Relaxed structures from a DFT study of an O vacancy in a stack of amorphous Al2O3 between Ru(0001) electrodes

They can include metastable forms and reference structures, such as a clean host or a free molecule. Learned potentials proposed many of the starting structures, and made any amorphous part.

A periodic cell (Al56O83Ru75), relaxed in r2SCAN:
214
Lattice="9.7515 0 0 0.3751 9.7442 0 0.039 -0.5959 27.3026" pbc="T T T"
Ru 3.433 0.352 0.035
Ru 8.667 1.645 0.018
Ru 1.535 2.296 0.042
Ru 4.107 2.898 0.037
Ru 9.441 4.207 0.011
Ru 4.862 5.496 0.006
Ru 0.428 6.786 0.036
Ru 3.044 7.499 0.009
Ru 5.625 8.142 0.049
Ru 6.049 0.977 0.068
Ru 2.234 4.935 0.054
Ru 6.411 5.108 2.038
Ru 7.541 0.547 2.083
Ru 0.4 1.19 2.07
Ru 3.033 1.859 2.127
Ru 5.642 2.52 2.096
Ru 8.274 3.146 2.051
Ru 1.131 3.787 2.137
Ru 3.774 4.436 2.112
Ru 9.037 5.753 2.081
Ru 1.905 6.413 2.088
Ru 4.518 7.033 2.09
Ru 7.161 7.703 2.062
Ru 9.789 8.343 2.068
Ru 2.655 9.003 2.061
Ru 5.277 9.638 2.095
Ru 3.398 0.343 4.244
Ru 6.032 0.992 4.23
Ru 8.665 1.644 4.214
Ru 6.785 3.589 4.209
Ru 9.391 4.242 4.221
Ru 2.29 4.887 4.242
Ru 4.913 5.537 4.225
Ru 7.531 6.186 4.218
Ru 0.395 6.838 4.224
Ru 3.039 7.511 4.229
Ru 5.654 8.129 4.235
Ru 8.292 8.788 4.226
Ru 1.165 9.428 4.234
Ru 1.543 2.271 4.253
Ru 4.15 2.936 4.251
Ru 7.524 0.564 6.341
Ru 6.421 5.107 6.341
Ru 9.039 5.747 6.338
Ru 1.903 6.423 6.347
Ru 4.893 -0.093 6.404
Ru 0.401 1.2 6.389
Ru 3.033 1.85 6.441
Ru 5.669 2.481 6.352
Ru 8.308 3.146 6.37
Ru 1.14 3.8 6.4
Ru 3.785 4.455 6.384
Ru 4.52 7.043 6.394
Ru 7.154 7.698 6.378
Ru 9.789 8.349 6.375
Ru 2.671 9.003 6.42
Ru 6.016 0.938 8.414
Ru 6.748 3.61 8.367
Ru 2.275 4.913 8.418
Ru 7.557 6.242 8.439
Ru 0.413 6.833 8.437
Ru 3.038 7.482 8.448
Ru 5.637 8.135 8.445
Ru 8.296 8.776 8.415
Ru 1.151 9.388 8.424
Ru 8.642 1.603 8.466
Ru 1.501 2.309 8.453
Ru 4.203 2.956 8.455
Ru 9.43 4.249 8.454
Ru 4.959 5.507 8.456
Ru 3.404 0.338 8.571
O 5.758 3.984 10.098
O 8.338 1.221 10.541
Al 2.433 4.033 10.681
O 3.383 0.595 10.825
Al 7.599 7.327 10.777
Al 9.294 2.579 11.095
O 8.649 4.275 11.13
O 1.339 2.619 11.244
Al 6.809 4.601 11.345
Al 4.936 -0.012 11.42
O 6.937 8.868 11.418
O 6.361 6.3 11.709
O 1.643 5.267 11.866
Al 7.518 0.616 12.004
Al 2.286 1.337 11.963
O 3.768 3.902 11.977
Al 9.663 5.326 12.149
O 8.873 6.894 12.148
O 5.848 1.357 12.169
O 8.857 2.051 12.794
Al 5.007 2.815 12.846
O 6.654 3.69 12.845
O 4.707 8.819 12.887
Al 3.006 5.136 12.991
Al 5.579 7.226 13.018
O 1.426 0.323 13.154
O 3.407 1.747 13.319
O 8.745 9.359 13.277
O 4.121 6.362 13.482
O 9.393 4.545 13.734
Al 8.62 7.683 13.745
Al 3.092 -0.098 13.944
Al 9.522 0.745 14.009
Al 8.027 3.272 14.061
O 6.906 7.38 14.252
O 4.749 3.412 14.525
O 2.298 5.145 14.629
O 9.958 7.076 14.832
O 8.304 1.703 15.089
Al 0.552 5.278 15.078
O 3.018 8.27 15.142
Al 3.475 2.417 15.282
Al 3.504 6.454 15.258
O 0.426 -0.013 15.539
O 3.776 0.687 15.461
O 7.323 4.182 15.452
O 5.158 6.05 15.811
Al 5.582 4.317 15.855
Al 6.568 7.403 16.047
Al 1.199 8.023 16.049
O 1.857 2.363 16.229
O 7.831 8.724 16.429
Al 7.593 0.776 16.507
O 9.754 4.752 16.576
Al 3.783 9.215 16.615
O 4.039 3.447 16.802
O 2.463 6.664 16.767
Al 0.777 1.101 16.892
O 5.214 8.318 17.003
O 6.136 1.483 17.063
Al 8.1 4.605 17.101
O 7.489 6.388 17.306
O 1.969 -0.163 17.622
O 6.253 4.155 17.595
O 8.944 1.189 17.692
O 0.393 7.997 17.662
Al 2.516 3.03 17.79
Al 5.246 2.581 18.006
Al 8.473 7.674 18.106
Al 2.894 6.152 18.385
O 3.686 1.795 18.562
O 4.658 6.289 18.678
Al 5.574 7.84 18.657
O 1.07 2.431 18.838
O 8.565 3.952 18.815
O 2.421 4.532 18.828
O 7.178 8.507 19.043
Al 1.423 8.699 18.962
Al 5.751 4.993 19.054
Al 8.882 2.137 19.254
O 2.496 7.415 19.537
O 5.241 3.471 19.733
O 7.154 1.534 19.783
O 9.03 6.788 19.765
O 4.867 8.949 19.793
Al 1.489 3.649 20.101
O 9.994 9.192 20.146
Al 3.46 1.315 20.219
Al 8.526 5.108 20.243
O 6.721 5.809 20.209
Al 6.278 0.001 20.25
O 2.248 0.089 20.579
Al 3.533 8.168 20.826
Al 6.338 2.71 20.866
O 9.541 1.898 21.075
O 2.722 2.787 21.053
O 0.517 4.705 21.139
Al 8.933 8.02 21.109
O 5.002 1.132 21.162
O 7.766 3.787 21.201
Al 0.718 0.392 21.579
O 7.63 9.203 21.637
O 4.882 7.237 21.759
Al 6.331 6.213 21.895
O 8.03 6.691 22.286
O 2.595 7.906 22.319
Al 8.456 2.614 22.379
O 6.54 2.344 22.608
O 9.933 8.78 22.582
Al 2.691 2.702 22.812
Al 0.638 4.774 22.93
Al 5.128 0.93 23.004
O 1.68 1.276 23.027
O 5.951 5.021 23.125
Al 7.979 -0.192 23.367
Al 4.155 7.686 23.372
O 4.254 2.407 23.509
O 2.207 4.226 23.516
O 3.826 -0.248 23.561
O 9.155 3.749 23.581
O 8.705 1.369 23.694
O 0.449 6.305 23.749
Al 1.495 7.726 23.685
Al 5.697 3.422 23.897
O 6.319 0.205 24.01
Al 8.501 6.639 24.021
O 5.697 7.401 24.269
Al 2.373 0.39 24.42
O 3.037 6.729 24.423
O 8.309 8.256 24.652
Al 5.933 5.79 24.917
Al 8.607 2.649 25.014
Al 2.924 5.063 25.03
O 1.604 8.937 24.953
O 4.671 4.54 25.113
O 7.66 5.651 25.146
O 6.857 2.993 25.152
Al 6.578 8.675 25.206
O 2.94 1.278 25.816
Ru 1.201 8.81 27.232
Ru 6.801 2.966 27.274
Ru 7.614 5.62 27.289
Ru 8.343 8.222 27.298

A periodic cell (Al56O83Ru75, net moment 0.9 μB), relaxed in r2SCAN:
214
Lattice="9.7515 0 0 0.3751 9.7442 0 0.039 -0.5959 27.3026" pbc="T T T"
Ru 3.318 0.383 0.035
Ru 8.551 1.673 0.019
Ru 1.417 2.332 0.045
Ru 3.992 2.931 0.026
Ru 9.33 4.239 0.016
Ru 2.124 4.972 0.043
Ru 0.312 6.815 0.038
Ru 2.929 7.528 0.014
Ru 5.508 8.176 0.046
Ru 5.931 1.005 0.065
Ru 6.295 5.136 2.036
Ru 7.423 0.579 2.085
Ru 0.281 1.221 2.067
Ru 2.913 1.892 2.123
Ru 5.53 2.554 2.087
Ru 8.154 3.179 2.054
Ru 1.008 3.822 2.136
Ru 3.658 4.47 2.1
Ru 8.916 5.78 2.089
Ru 1.785 6.442 2.085
Ru 4.402 7.062 2.081
Ru 7.045 7.729 2.06
Ru 9.67 8.374 2.07
Ru 2.53 9.038 2.06
Ru 5.16 9.672 2.082
Ru 3.275 0.367 4.223
Ru 5.913 1.031 4.229
Ru 8.539 1.674 4.221
Ru 1.415 2.304 4.25
Ru 4.041 2.968 4.229
Ru 6.66 3.619 4.219
Ru 9.267 4.264 4.236
Ru 2.16 4.913 4.232
Ru 4.796 5.567 4.217
Ru 7.402 6.214 4.232
Ru 10.015 6.869 4.225
Ru 2.912 7.535 4.209
Ru 5.536 8.16 4.22
Ru 8.169 8.816 4.22
Ru 1.035 9.46 4.234
Ru 4.772 -0.067 6.328
Ru 1.761 6.448 6.332
Ru 7.398 0.598 6.365
Ru 0.266 1.233 6.39
Ru 2.905 1.878 6.405
Ru 5.55 2.528 6.365
Ru 8.151 3.184 6.41
Ru 1.005 3.826 6.383
Ru 3.659 4.484 6.361
Ru 6.279 5.116 6.365
Ru 8.908 5.777 6.372
Ru 4.402 7.066 6.373
Ru 7.02 7.716 6.395
Ru 9.655 8.372 6.379
Ru 2.522 9.039 6.393
Ru 5.85 0.974 8.416
Ru 1.409 2.299 8.447
Ru 4.026 2.992 8.417
Ru 2.163 4.951 8.403
Ru 4.772 5.595 8.418
Ru 7.415 6.207 8.446
Ru 2.862 7.476 8.411
Ru 5.494 8.17 8.448
Ru 8.176 8.789 8.411
Ru 1.058 9.451 8.426
Ru 3.284 0.351 8.457
Ru 8.543 1.61 8.457
Ru 6.599 3.608 8.467
Ru 9.301 4.294 8.472
Ru 10.022 6.862 8.453
O 4.759 -0.055 9.973
O 6.074 3.404 10.428
O 8.66 1.085 10.508
Al 2.563 4.032 10.604
Al 7.83 7.228 10.774
Al 9.503 2.488 11.099
O 8.894 4.189 11.117
O 1.518 2.59 11.164
Al 7.078 4.468 11.334
O 7.288 8.787 11.414
O 6.584 6.163 11.648
Al 5.292 -0.033 11.67
O 1.85 5.157 11.933
Al 7.911 0.47 11.997
O 3.781 3.576 12.001
O 9.086 6.786 12.145
Al 9.872 5.224 12.187
O 6.369 1.222 12.393
O 3.993 1.128 12.483
Al 2.482 2 12.505
Al 5.373 2.68 12.708
O 9.086 1.988 12.795
O 4.958 8.53 12.826
O 6.889 3.708 12.931
Al 5.769 6.953 13.007
Al 3.158 4.842 13.111
O 1.695 0.584 13.286
O 9.103 9.255 13.288
O 4.312 6.09 13.452
Al 3.329 -0.208 13.71
Al 8.812 7.597 13.724
O 9.535 4.481 13.787
Al 9.764 0.734 14.032
Al 8.19 3.217 14.127
O 7.106 7.251 14.227
O 4.828 3.235 14.383
O 2.42 5.116 14.708
O 0.34 7.003 14.857
O 3.259 8.214 14.968
O 8.566 1.668 15.12
Al 0.682 5.226 15.128
O 3.782 0.758 15.22
Al 3.664 6.418 15.211
Al 3.439 2.515 15.295
O 0.573 -0.111 15.55
O 7.389 4.043 15.571
O 5.307 5.963 15.796
Al 5.614 4.167 15.882
Al 6.702 7.336 16.004
Al 1.272 7.948 16.085
O 1.92 2.354 16.355
O 7.987 8.675 16.417
Al 3.9 9.228 16.398
Al 7.768 0.724 16.47
O 9.829 4.759 16.622
O 4.032 3.564 16.652
O 2.583 6.742 16.714
O 6.256 1.449 16.836
Al 0.915 1.019 16.857
O 5.338 8.346 16.874
Al 8.174 4.594 17.143
O 7.57 6.362 17.322
O 2.159 -0.17 17.568
O 9.111 1.196 17.743
O 0.507 8.011 17.704
Al 2.709 3.093 17.813
O 6.253 4.012 17.78
Al 8.564 7.678 18.12
Al 5.663 2.306 18.178
Al 2.998 6.246 18.335
Al 5.676 7.867 18.547
O 3.921 1.938 18.618
O 4.747 6.344 18.576
O 8.677 3.953 18.828
O 2.561 4.633 18.808
O 1.271 2.545 18.962
O 7.251 8.566 19.009
Al 1.561 8.766 18.978
Al 5.672 4.99 19.139
Al 9.232 2.257 19.215
O 2.577 7.431 19.542
O 6.665 1.655 19.595
O 4.929 8.909 19.721
O 9.063 6.792 19.761
Al 1.666 3.861 20.13
O 10.058 9.153 20.135
Al 3.442 1.458 20.248
O 5.059 3.771 20.172
Al 8.534 5.132 20.24
O 6.76 5.854 20.18
Al 6.156 0.001 20.257
O 2.256 0.15 20.436
Al 3.596 8.229 20.8
Al 6.275 2.85 20.927
O 9.446 1.82 21.024
O 2.714 2.866 21.133
Al 8.913 8.059 21.068
O 7.789 3.786 21.177
O 0.538 4.744 21.152
O 4.845 1.016 21.273
Al 0.734 0.351 21.55
O 7.274 -0.441 21.565
O 4.88 7.29 21.78
Al 6.31 6.223 21.863
O 7.981 6.763 22.277
O 2.589 8.078 22.283
Al 8.434 2.593 22.362
O 6.507 2.357 22.6
O 9.895 8.788 22.567
Al 2.657 2.711 22.876
O 1.661 1.257 22.993
Al 0.602 4.781 22.951
Al 5.043 0.93 23.056
O 5.953 5.046 23.121
Al 7.952 -0.177 23.34
Al 4.131 7.736 23.385
O 4.221 2.426 23.565
O 9.111 3.75 23.561
O 2.148 4.222 23.573
Al 1.463 7.751 23.631
O 3.787 -0.231 23.702
O 8.678 1.379 23.694
O 0.407 6.331 23.717
Al 5.66 3.446 23.889
O 6.294 0.201 23.966
Al 8.465 6.682 24.009
O 2.971 6.74 24.317
O 5.643 7.421 24.323
Al 2.283 0.389 24.445
O 8.275 8.289 24.653
Al 5.918 5.798 24.903
O 1.52 8.925 24.944
Al 8.557 2.665 25.007
Al 2.885 5.117 25.035
O 6.809 3.02 25.146
O 4.627 4.587 25.095
O 7.643 5.683 25.144
Al 6.544 8.716 25.206
O 2.798 1.339 25.814
Ru 1.089 8.839 27.229
Ru 6.699 2.999 27.271
Ru 4.797 4.935 27.299
Ru 7.507 5.65 27.291
Ru 8.236 8.257 27.298

A periodic cell (Al56O83Ru75), relaxed in r2SCAN:
214
Lattice="9.7515 0 0 0.3751 9.7442 0 0.039 -0.5959 27.3026" pbc="T T T"
Ru 3.338 0.391 0.034
Ru 8.571 1.683 0.017
Ru 1.433 2.342 0.046
Ru 4.01 2.94 0.026
Ru 9.349 4.246 0.013
Ru 2.142 4.979 0.048
Ru 4.772 5.535 -0.002
Ru 0.331 6.823 0.035
Ru 2.948 7.538 0.009
Ru 5.521 8.192 0.048
Ru 5.951 1.013 0.066
Ru 6.317 5.147 2.034
Ru 7.447 0.587 2.081
Ru 0.304 1.229 2.065
Ru 2.935 1.901 2.123
Ru 5.552 2.563 2.087
Ru 8.177 3.188 2.051
Ru 1.031 3.83 2.135
Ru 3.68 4.48 2.099
Ru 8.939 5.79 2.085
Ru 1.807 6.452 2.083
Ru 4.423 7.072 2.079
Ru 7.067 7.739 2.056
Ru 9.693 8.382 2.067
Ru 2.551 9.047 2.059
Ru 5.182 9.681 2.08
Ru 3.301 0.377 4.222
Ru 5.941 1.038 4.225
Ru 8.566 1.682 4.218
Ru 4.065 2.979 4.228
Ru 6.688 3.63 4.211
Ru 9.296 4.277 4.233
Ru 2.185 4.923 4.231
Ru 4.821 5.579 4.214
Ru 7.431 6.226 4.228
Ru 0.291 6.879 4.225
Ru 2.938 7.542 4.207
Ru 5.562 8.17 4.218
Ru 8.195 8.826 4.219
Ru 1.059 9.472 4.236
Ru 1.44 2.315 4.252
Ru 4.8 -0.056 6.327
Ru 6.306 5.131 6.346
Ru 1.792 6.452 6.337
Ru 7.428 0.608 6.367
Ru 0.298 1.243 6.392
Ru 2.932 1.885 6.404
Ru 5.58 2.54 6.355
Ru 8.191 3.192 6.391
Ru 1.041 3.839 6.392
Ru 3.681 4.499 6.363
Ru 8.939 5.785 6.375
Ru 4.429 7.078 6.373
Ru 7.049 7.725 6.394
Ru 9.686 8.382 6.384
Ru 2.549 9.047 6.391
Ru 5.879 0.989 8.412
Ru 4.059 3.005 8.403
Ru 6.654 3.622 8.416
Ru 2.205 4.948 8.429
Ru 4.806 5.607 8.414
Ru 7.444 6.23 8.435
Ru 2.894 7.48 8.413
Ru 5.527 8.179 8.443
Ru 8.202 8.799 8.415
Ru 1.087 9.46 8.428
Ru 3.307 0.359 8.451
Ru 8.57 1.619 8.451
Ru 1.455 2.313 8.464
Ru 9.331 4.306 8.473
Ru 0.303 6.868 8.453
O 4.764 -0.05 9.949
O 6.276 3.41 10.312
O 8.678 1.117 10.495
Al 2.664 4.004 10.681
Al 7.841 7.21 10.812
O 1.591 2.532 11.143
Al 9.568 2.477 11.134
O 8.951 4.181 11.123
Al 7.13 4.438 11.39
O 7.29 8.797 11.351
Al 5.255 -0.035 11.667
O 6.598 6.133 11.653
O 4.017 3.675 11.87
Al 7.898 0.477 11.979
O 1.905 5.062 11.994
Al 9.932 5.205 12.224
O 9.103 6.761 12.153
O 6.341 1.22 12.352
O 3.944 1.132 12.485
Al 2.372 1.977 12.673
Al 5.327 2.656 12.736
O 9.11 1.956 12.797
O 4.943 8.499 12.796
O 6.896 3.648 12.939
Al 5.717 6.897 13.011
O 1.639 0.433 13.242
Al 3.22 4.605 13.232
O 9.033 9.237 13.292
O 4.281 6.027 13.473
Al 3.3 -0.241 13.694
Al 8.781 7.573 13.738
O 9.502 4.477 13.81
Al 9.744 0.68 14.031
Al 8.179 3.202 14.164
O 7.07 7.218 14.223
O 4.778 3.31 14.356
O 2.397 5.128 14.764
O 0.309 6.991 14.868
O 3.263 8.205 14.966
O 8.543 1.64 15.115
Al 0.667 5.212 15.149
O 3.721 0.778 15.199
Al 3.282 2.554 15.181
Al 3.632 6.414 15.199
O 0.541 -0.135 15.562
O 7.34 4.016 15.595
O 5.271 5.961 15.824
Al 5.551 4.159 15.883
Al 6.656 7.314 16.004
Al 1.243 7.928 16.097
O 1.844 2.357 16.375
O 7.965 8.647 16.419
Al 3.879 9.246 16.382
Al 7.751 0.697 16.468
O 3.979 3.525 16.608
O 9.782 4.773 16.639
O 2.561 6.766 16.73
O 6.239 1.413 16.83
Al 0.884 1.003 16.86
O 5.314 8.358 16.877
Al 8.131 4.592 17.148
O 7.523 6.353 17.34
O 2.139 -0.168 17.579
O 0.478 8.007 17.715
O 9.083 1.182 17.753
Al 2.687 3.084 17.79
O 6.181 3.994 17.806
Al 5.634 2.279 18.15
Al 8.532 7.674 18.108
Al 2.979 6.252 18.337
Al 5.657 7.873 18.544
O 3.906 1.959 18.639
O 4.724 6.356 18.596
O 8.634 3.941 18.828
O 2.554 4.63 18.797
O 1.25 2.549 18.979
O 7.235 8.572 19.017
Al 1.542 8.757 18.976
Al 9.221 2.258 19.209
Al 5.625 4.988 19.161
O 6.615 1.67 19.601
O 2.554 7.428 19.561
O 4.912 8.907 19.732
O 9.047 6.793 19.764
Al 1.664 3.868 20.124
O 10.047 9.158 20.141
Al 8.514 5.133 20.225
O 6.748 5.859 20.172
Al 6.133 0.007 20.261
Al 3.421 1.46 20.257
O 5.021 3.834 20.273
O 2.244 0.149 20.459
Al 3.583 8.227 20.808
Al 6.256 2.87 20.928
O 9.42 1.821 21.028
O 2.691 2.866 21.142
O 0.53 4.747 21.147
Al 8.896 8.066 21.057
O 7.774 3.802 21.19
O 4.817 1.008 21.288
Al 0.717 0.362 21.546
O 7.265 -0.428 21.566
O 4.878 7.295 21.805
Al 6.3 6.214 21.851
O 7.959 6.777 22.285
O 2.588 8.069 22.304
Al 8.42 2.602 22.359
O 6.492 2.363 22.601
O 9.886 8.795 22.573
Al 2.647 2.717 22.879
Al 0.596 4.791 22.94
O 1.648 1.266 23.008
Al 5.026 0.932 23.059
O 5.953 5.055 23.137
Al 7.943 -0.168 23.331
Al 4.122 7.738 23.403
O 4.208 2.43 23.579
O 9.108 3.758 23.561
O 2.141 4.232 23.577
Al 1.449 7.763 23.638
O 3.779 -0.229 23.723
O 8.664 1.389 23.698
O 0.4 6.338 23.719
Al 5.654 3.444 23.884
O 6.285 0.207 23.964
Al 8.461 6.695 24.005
O 2.961 6.753 24.354
O 5.619 7.427 24.378
Al 2.274 0.398 24.451
O 8.271 8.301 24.659
Al 5.925 5.788 24.888
Al 8.555 2.68 24.998
Al 2.879 5.118 25.032
O 1.51 8.935 24.959
O 6.807 3.037 25.149
O 4.624 4.594 25.109
O 7.647 5.7 25.153
Al 6.548 8.732 25.206
O 2.808 1.338 25.825
Ru 1.106 8.849 27.227
Ru 6.718 3.009 27.271
Ru 7.528 5.658 27.29
Ru 8.254 8.265 27.292

A periodic cell (Al56O84Ru75, net moment 1 μB), relaxed in HSE06:
215
Lattice="9.7515 0 0 0.3751 9.7442 0 0.039 -0.5959 27.3026" pbc="T T T"
Ru 9.374 4.24 0.041
Ru 4.784 5.516 0.02
Ru 7.512 6.243 0.015
Ru 2.982 7.532 0.036
Ru 8.225 8.852 0.008
Ru 3.342 0.397 0.076
Ru 5.968 0.988 0.103
Ru 8.591 1.675 0.053
Ru 1.469 2.325 0.089
Ru 4.023 2.932 0.054
Ru 2.16 4.976 0.081
Ru 0.356 6.795 0.061
Ru 5.545 8.205 0.085
Ru 6.333 5.137 2.04
Ru 7.461 0.573 2.085
Ru 0.321 1.221 2.08
Ru 2.947 1.889 2.143
Ru 5.573 2.559 2.091
Ru 8.193 3.181 2.056
Ru 1.052 3.82 2.148
Ru 3.699 4.469 2.098
Ru 8.957 5.779 2.09
Ru 1.824 6.439 2.09
Ru 4.442 7.061 2.083
Ru 7.087 7.732 2.065
Ru 9.709 8.375 2.067
Ru 2.568 9.031 2.065
Ru 5.197 9.673 2.096
Ru 3.312 0.371 4.211
Ru 5.967 1.031 4.216
Ru 8.579 1.668 4.199
Ru 1.462 2.303 4.245
Ru 4.081 2.971 4.21
Ru 6.711 3.622 4.198
Ru 9.316 4.27 4.215
Ru 2.207 4.914 4.223
Ru 4.841 5.567 4.202
Ru 7.451 6.214 4.213
Ru 0.312 6.875 4.208
Ru 2.965 7.534 4.189
Ru 5.579 8.161 4.198
Ru 8.219 8.815 4.204
Ru 1.076 9.458 4.226
Ru 4.812 -0.075 6.281
Ru 7.447 0.602 6.339
Ru 5.6 2.529 6.323
Ru 3.704 4.485 6.332
Ru 6.333 5.12 6.312
Ru 8.959 5.777 6.33
Ru 1.813 6.439 6.302
Ru 4.448 7.065 6.337
Ru 7.067 7.711 6.349
Ru 9.706 8.371 6.337
Ru 0.312 1.234 6.365
Ru 2.953 1.876 6.381
Ru 8.214 3.177 6.358
Ru 1.063 3.828 6.359
Ru 2.563 9.032 6.353
Ru 4.094 3.002 8.345
Ru 8.223 8.785 8.345
Ru 3.347 0.331 8.38
Ru 5.893 0.968 8.361
Ru 8.583 1.598 8.406
Ru 1.473 2.309 8.413
Ru 6.678 3.615 8.364
Ru 9.359 4.322 8.41
Ru 2.229 4.918 8.365
Ru 4.843 5.593 8.356
Ru 7.481 6.238 8.377
Ru 0.337 6.845 8.385
Ru 2.933 7.478 8.355
Ru 5.546 8.2 8.373
Ru 1.102 9.453 8.368
O 4.782 -0.061 9.882
O 6.215 3.484 10.228
O 8.637 1.145 10.452
Al 2.645 4.032 10.647
Al 7.785 7.205 10.777
O 1.547 2.511 11.025
Al 9.518 2.494 11.105
O 8.909 4.188 11.085
O 7.274 8.799 11.327
Al 7.086 4.442 11.352
Al 5.241 -0.066 11.621
O 6.562 6.131 11.639
Al 7.868 0.488 11.944
O 3.947 3.633 11.877
O 1.838 5.052 11.944
O 9.058 6.774 12.127
Al 9.872 5.215 12.195
O 6.3 1.225 12.295
O 3.917 1.063 12.433
Al 2.344 1.832 12.455
Al 5.298 2.656 12.749
O 4.913 8.459 12.742
O 9.098 1.954 12.768
O 6.87 3.64 12.899
Al 5.671 6.859 13.007
O 1.61 0.389 13.189
Al 3.079 4.585 13.233
O 8.994 9.25 13.27
O 4.263 5.945 13.465
Al 3.282 -0.278 13.665
Al 8.722 7.587 13.709
O 2.348 2.947 13.794
O 9.44 4.503 13.781
Al 9.723 0.674 14.01
Al 8.147 3.21 14.149
O 7.022 7.231 14.219
O 4.837 3.184 14.415
O 2.308 5.272 14.735
O 9.966 7.016 14.88
O 3.278 8.179 14.918
O 8.529 1.64 15.098
Al 0.597 5.238 15.124
O 3.669 0.737 15.179
Al 3.323 2.507 15.248
Al 3.612 6.411 15.181
O 0.543 -0.137 15.551
O 7.329 4.025 15.585
O 5.251 5.959 15.818
Al 5.544 4.147 15.876
Al 6.628 7.321 16.009
Al 1.166 7.915 16.113
O 1.875 2.325 16.43
O 7.932 8.667 16.439
Al 3.82 9.195 16.356
Al 7.74 0.718 16.477
O 3.956 3.565 16.619
O 9.75 4.777 16.621
O 2.559 6.833 16.749
Al 0.883 0.989 16.865
O 6.244 1.447 16.866
O 5.283 8.366 16.879
Al 8.107 4.598 17.149
O 7.503 6.364 17.345
O 2.114 -0.184 17.59
O 0.435 8.013 17.735
O 9.093 1.202 17.761
Al 2.686 3.098 17.821
O 6.188 4.013 17.806
Al 8.491 7.681 18.129
Al 5.643 2.303 18.195
Al 2.988 6.274 18.344
Al 5.623 7.916 18.55
O 4.731 6.377 18.618
O 3.909 1.977 18.661
O 8.632 3.958 18.838
O 2.555 4.657 18.816
O 1.256 2.581 19.018
O 7.206 8.579 19.035
Al 1.522 8.747 18.981
Al 9.235 2.281 19.226
Al 5.643 5.007 19.169
O 6.627 1.67 19.627
O 2.557 7.444 19.576
O 9.024 6.808 19.793
O 4.903 8.936 19.762
O 5.046 3.818 20.247
Al 1.681 3.892 20.155
Al 8.51 5.139 20.243
O 6.747 5.853 20.217
O 10.063 9.154 20.175
Al 6.134 0.018 20.288
Al 3.431 1.478 20.281
O 2.254 0.171 20.502
Al 3.575 8.249 20.833
Al 6.266 2.871 20.951
O 9.431 1.823 21.05
Al 8.898 8.077 21.091
O 2.708 2.888 21.174
O 7.789 3.797 21.204
O 0.54 4.765 21.173
O 4.831 1.035 21.315
O 7.271 -0.417 21.588
Al 0.727 0.369 21.572
O 4.874 7.307 21.827
Al 6.301 6.234 21.888
O 7.956 6.799 22.327
O 2.588 8.081 22.335
Al 8.434 2.609 22.38
O 6.501 2.382 22.63
O 9.889 8.812 22.607
Al 2.657 2.728 22.909
Al 0.606 4.808 22.964
Al 5.034 0.948 23.085
O 1.661 1.279 23.051
O 5.954 5.067 23.17
Al 7.951 -0.151 23.363
Al 4.125 7.749 23.425
O 4.219 2.444 23.615
O 9.116 3.774 23.576
O 2.146 4.242 23.608
O 3.79 -0.219 23.745
O 8.667 1.409 23.732
O 0.403 6.354 23.746
Al 1.458 7.775 23.675
Al 5.67 3.454 23.918
O 6.292 0.214 23.985
Al 8.464 6.715 24.043
O 2.972 6.758 24.379
O 5.628 7.435 24.393
Al 2.291 0.402 24.489
O 8.277 8.319 24.706
Al 5.933 5.802 24.914
Al 8.57 2.72 25.019
O 1.528 8.939 25
Al 2.888 5.126 25.066
O 6.82 3.052 25.187
O 4.64 4.609 25.158
O 7.65 5.722 25.195
Al 6.543 8.742 25.228
O 2.84 1.309 25.885
Ru 6.744 3.014 27.289
Ru 1.136 8.849 27.265
